Relaxed structures from a DFT study of (CH3)3CNH2 adsorbed on Si-terminated Mo3Si(110)

They can include metastable forms and reference structures, such as a clean host or a free molecule. Learned potentials proposed many of the starting structures, and made any amorphous part.

A slab (C4H11Mo48NSi24), relaxed in rev-vdW-DF2 with the first 32 atoms held:
88
Lattice="11.9807 0 0 -3.9936 11.2955 0 0 0 25" pbc="T T F"
Si 5.99 0 6
Si 9.984 1.412 6
Si 1.997 2.824 6
Si 5.99 4.236 6
Si -1.997 5.648 6
Si 1.997 7.06 6
Si 5.99 8.472 6
Si -1.997 9.884 6
Mo 0.499 0.706 6.865
Mo 3.494 0.706 6.865
Mo -0.499 3.53 6.865
Mo 8.486 3.53 6.865
Mo 4.493 6.354 6.865
Mo 7.488 6.354 6.865
Mo 0.499 9.178 6.865
Mo 3.494 9.178 6.865
Mo 7.987 0.706 7.729
Mo 5.99 2.118 7.729
Mo 3.994 3.53 7.729
Mo 1.997 4.942 7.729
Mo 0 6.354 7.729
Mo -1.997 7.766 7.729
Mo 7.987 9.178 7.729
Mo 5.99 10.589 7.729
Mo 1.498 2.118 8.594
Mo 10.483 2.118 8.594
Mo 6.489 4.942 8.594
Mo 9.485 4.942 8.594
Mo 2.496 7.766 8.594
Mo 5.491 7.766 8.594
Mo -1.498 10.589 8.594
Mo 1.498 10.589 8.594
Si 0.008 0.012 9.433
Si 3.976 1.4 9.436
Si 7.99 2.837 9.438
Si -0.005 4.216 9.436
Si 3.993 5.647 9.443
Si 7.976 7.045 9.435
Si 0.011 8.479 9.438
Si 3.984 9.868 9.435
Mo 9.422 0.619 10.315
Mo 6.548 0.79 10.316
Mo 5.409 3.459 10.313
Mo 2.566 3.629 10.344
Mo 1.458 6.253 10.313
Mo -1.438 6.437 10.316
Mo -2.557 9.09 10.315
Mo 6.548 9.26 10.317
Mo 1.99 0.698 11.154
Mo -0.005 2.109 11.154
Mo 9.977 3.523 11.158
Mo 7.986 4.941 11.154
Mo 5.981 6.348 11.164
Mo 3.991 7.755 11.164
Mo 1.997 9.177 11.154
Mo -0.004 10.581 11.158
Mo 4.43 2.03 12.078
Mo 7.534 2.167 12.109
Mo 0.437 4.853 12.078
Mo 8.438 7.7 12.101
Mo -0.468 7.825 12.109
Mo 4.447 10.522 12.101
Mo 7.538 10.66 12.098
Mo 3.598 5.088 12.285
Si 6.031 0.055 12.685
Si 9.939 1.344 12.688
Si 2.037 2.88 12.683
Si 5.97 4.142 12.659
Si -1.958 5.704 12.685
Si 1.915 7.009 12.659
Si 6.037 8.537 12.682
Si -2.046 9.818 12.688
N 3.522 4.983 14.644
H 5.984 6.266 14.689
H 3.896 7.734 14.689
H 3.84 4.017 14.795
H 2.506 4.953 14.794
C 5.642 5.816 15.633
C 3.588 7.261 15.632
H 6.038 4.789 15.693
C 4.12 5.834 15.741
H 2.487 7.285 15.691
H 6.077 6.393 16.463
H 3.983 7.865 16.463
C 3.683 5.215 17.078
H 4.049 4.18 17.171
H 2.586 5.204 17.169
H 4.088 5.795 17.92

A slab (C4H11Mo48NSi24), relaxed in rev-vdW-DF2 with the first 32 atoms held:
88
Lattice="11.9807 0 0 -3.9936 11.2955 0 0 0 25" pbc="T T F"
Si 5.99 0 6
Si 9.984 1.412 6
Si 1.997 2.824 6
Si 5.99 4.236 6
Si -1.997 5.648 6
Si 1.997 7.06 6
Si 5.99 8.472 6
Si -1.997 9.884 6
Mo 0.499 0.706 6.865
Mo 3.494 0.706 6.865
Mo -0.499 3.53 6.865
Mo 8.486 3.53 6.865
Mo 4.493 6.354 6.865
Mo 7.488 6.354 6.865
Mo 0.499 9.178 6.865
Mo 3.494 9.178 6.865
Mo 7.987 0.706 7.729
Mo 5.99 2.118 7.729
Mo 3.994 3.53 7.729
Mo 1.997 4.942 7.729
Mo 0 6.354 7.729
Mo -1.997 7.766 7.729
Mo 7.987 9.178 7.729
Mo 5.99 10.589 7.729
Mo 1.498 2.118 8.594
Mo 10.483 2.118 8.594
Mo 6.489 4.942 8.594
Mo 9.485 4.942 8.594
Mo 2.496 7.766 8.594
Mo 5.491 7.766 8.594
Mo -1.498 10.589 8.594
Mo 1.498 10.589 8.594
Si 0.013 0.011 9.435
Si 3.981 1.397 9.439
Si 7.991 2.838 9.437
Si -0.008 4.224 9.436
Si 4.002 5.66 9.439
Si 7.979 7.043 9.438
Si 0.008 8.483 9.439
Si 3.983 9.87 9.444
Mo 9.427 0.625 10.311
Mo 6.546 0.788 10.314
Mo 5.427 3.446 10.316
Mo 2.55 3.614 10.322
Mo 1.438 6.27 10.322
Mo -1.437 6.433 10.325
Mo -2.553 9.087 10.318
Mo 6.548 9.257 10.311
Mo 9.982 3.523 11.148
Mo 1.993 0.704 11.164
Mo -0.008 2.114 11.153
Mo 7.987 4.938 11.163
Mo 5.99 6.355 11.162
Mo 3.995 7.767 11.165
Mo 1.998 9.18 11.165
Mo 0 10.589 11.164
Mo 4.446 2.049 12.102
Mo 7.544 2.174 12.097
Mo 0.453 4.877 12.111
Mo 3.539 5.01 12.108
Mo 8.438 7.698 12.105
Mo -0.451 7.837 12.106
Mo 4.479 10.565 12.101
Mo 7.522 10.657 12.085
Si 6.042 0.064 12.689
Si 2.04 2.889 12.693
Si 5.943 4.17 12.681
Si -1.95 5.707 12.698
Si 1.952 6.998 12.694
Si 6.034 8.539 12.688
Si -2.051 9.822 12.69
Si 9.965 1.381 12.766
H 10.731 3.083 14.345
N 10.535 2.092 14.575
H -0.523 1.664 14.745
H 7.792 2.2 14.769
H 8.528 3.763 15.232
H 8.929 0.027 15.333
C 8.37 2.722 15.553
C 9.693 2.008 15.826
C 9.472 0.531 16.146
H 10.429 0.006 16.296
H 7.752 2.727 16.463
H 10.643 3.767 16.703
C 10.461 2.71 16.95
H 8.882 0.436 17.069
H -0.549 2.222 17.131
H 9.883 2.671 17.884

A slab (C4H11Mo48NSi24), relaxed in rev-vdW-DF2 with the first 32 atoms held:
88
Lattice="11.9807 0 0 -3.9936 11.2955 0 0 0 25" pbc="T T F"
Si 5.99 0 6
Si 9.984 1.412 6
Si 1.997 2.824 6
Si 5.99 4.236 6
Si -1.997 5.648 6
Si 1.997 7.06 6
Si 5.99 8.472 6
Si -1.997 9.884 6
Mo 0.499 0.706 6.865
Mo 3.494 0.706 6.865
Mo -0.499 3.53 6.865
Mo 8.486 3.53 6.865
Mo 4.493 6.354 6.865
Mo 7.488 6.354 6.865
Mo 0.499 9.178 6.865
Mo 3.494 9.178 6.865
Mo 7.987 0.706 7.729
Mo 5.99 2.118 7.729
Mo 3.994 3.53 7.729
Mo 1.997 4.942 7.729
Mo 0 6.354 7.729
Mo -1.997 7.766 7.729
Mo 7.987 9.178 7.729
Mo 5.99 10.589 7.729
Mo 1.498 2.118 8.594
Mo 10.483 2.118 8.594
Mo 6.489 4.942 8.594
Mo 9.485 4.942 8.594
Mo 2.496 7.766 8.594
Mo 5.491 7.766 8.594
Mo -1.498 10.589 8.594
Mo 1.498 10.589 8.594
Si 0.01 0.014 9.444
Si 3.985 1.4 9.439
Si 7.996 2.84 9.438
Si -0.008 4.224 9.439
Si 4.001 5.66 9.437
Si 7.983 7.045 9.437
Si 0.012 8.486 9.439
Si 3.98 9.873 9.434
Mo 9.427 0.626 10.311
Mo 6.546 0.796 10.318
Mo 5.431 3.45 10.325
Mo 2.556 3.613 10.322
Mo 1.443 6.269 10.322
Mo -1.433 6.438 10.316
Mo -2.553 9.095 10.314
Mo 6.548 9.259 10.311
Mo 5.992 6.362 11.149
Mo 1.996 0.704 11.165
Mo -0.001 2.116 11.165
Mo 9.984 3.529 11.162
Mo 7.987 4.945 11.162
Mo 4.002 7.77 11.154
Mo 2.001 9.18 11.164
Mo 0 10.589 11.164
Mo 4.444 2.047 12.106
Mo 7.537 2.186 12.105
Mo 0.455 4.874 12.108
Mo 3.54 5.006 12.111
Mo 8.43 7.708 12.097
Mo -0.452 7.834 12.103
Mo 4.459 10.523 12.084
Mo 7.502 10.614 12.101
Si 6.045 0.061 12.69
Si 9.94 1.345 12.688
Si 2.042 2.885 12.694
Si 5.944 4.177 12.698
Si -1.949 5.713 12.68
Si 1.954 6.995 12.693
Si -2.049 9.819 12.689
Si 6.011 8.504 12.767
H 5.18 6.845 14.36
N 5.43 7.824 14.585
H 8.167 7.577 14.747
H 4.534 8.3 14.768
H 7.358 6.053 15.217
H 7.155 9.803 15.322
C 7.572 7.085 15.539
C 6.291 7.866 15.826
C 6.595 9.33 16.142
H 5.668 9.905 16.302
H 8.199 7.047 16.441
H 5.26 6.162 16.719
C 5.501 7.208 16.961
H 7.199 9.393 17.058
H 4.561 7.748 17.154
H 6.093 7.216 17.888

A slab (C4H11Mo48NSi24), relaxed in rev-vdW-DF2 with the first 32 atoms held:
88
Lattice="11.9807 0 0 -3.9936 11.2955 0 0 0 25" pbc="T T F"
Si 5.99 0 6
Si 9.984 1.412 6
Si 1.997 2.824 6
Si 5.99 4.236 6
Si -1.997 5.648 6
Si 1.997 7.06 6
Si 5.99 8.472 6
Si -1.997 9.884 6
Mo 0.499 0.706 6.865
Mo 3.494 0.706 6.865
Mo -0.499 3.53 6.865
Mo 8.486 3.53 6.865
Mo 4.493 6.354 6.865
Mo 7.488 6.354 6.865
Mo 0.499 9.178 6.865
Mo 3.494 9.178 6.865
Mo 7.987 0.706 7.729
Mo 5.99 2.118 7.729
Mo 3.994 3.53 7.729
Mo 1.997 4.942 7.729
Mo 0 6.354 7.729
Mo -1.997 7.766 7.729
Mo 7.987 9.178 7.729
Mo 5.99 10.589 7.729
Mo 1.498 2.118 8.594
Mo 10.483 2.118 8.594
Mo 6.489 4.942 8.594
Mo 9.485 4.942 8.594
Mo 2.496 7.766 8.594
Mo 5.491 7.766 8.594
Mo -1.498 10.589 8.594
Mo 1.498 10.589 8.594
Si 0.01 0.008 9.438
Si 3.986 1.397 9.435
Si 7.996 2.836 9.435
Si -0.017 4.222 9.437
Si 3.999 5.66 9.437
Si 7.981 7.04 9.437
Si 0 8.473 9.449
Si 3.983 9.872 9.434
Mo 9.423 0.621 10.317
Mo 6.546 0.787 10.322
Mo 5.431 3.442 10.316
Mo 2.555 3.614 10.313
Mo 1.416 6.281 10.305
Mo -1.432 6.445 10.336
Mo -2.535 9.076 10.313
Mo 6.548 9.263 10.315
Mo 1.997 0.712 11.15
Mo -0.006 2.113 11.158
Mo 9.978 3.528 11.162
Mo 7.985 4.935 11.159
Mo 5.987 6.347 11.157
Mo 3.997 7.769 11.15
Mo 1.991 9.175 11.166
Mo -0.001 10.582 11.171
Mo 4.446 2.053 12.102
Mo 7.536 2.188 12.1
Mo 0.441 4.86 12.077
Mo 3.542 4.995 12.102
Mo 8.426 7.681 12.081
Mo 4.443 10.523 12.102
Mo 7.514 10.656 12.105
Mo -0.384 7.888 12.273
Si 1.981 6.969 12.642
Si -2.087 9.842 12.647
Si 6.034 0.063 12.695
Si 9.933 1.35 12.691
Si 2.037 2.884 12.684
Si 5.945 4.17 12.689
Si -1.947 5.726 12.688
Si 6.03 8.53 12.685
N -0.379 8.209 14.63
H -0.191 9.222 14.635
H -1.39 8.128 14.794
H 0.699 5.662 15.007
H 2.339 7.629 15.004
H -0.879 5.811 15.818
C 0.315 7.638 15.849
C 1.779 8.071 15.844
H 1.874 9.166 15.772
C 0.178 6.118 15.862
H 0.616 5.715 16.787
H 2.267 7.743 16.773
H -1.45 7.952 17.101
C -0.386 8.235 17.08
H -0.318 9.334 17.078
H 0.081 7.866 18.005
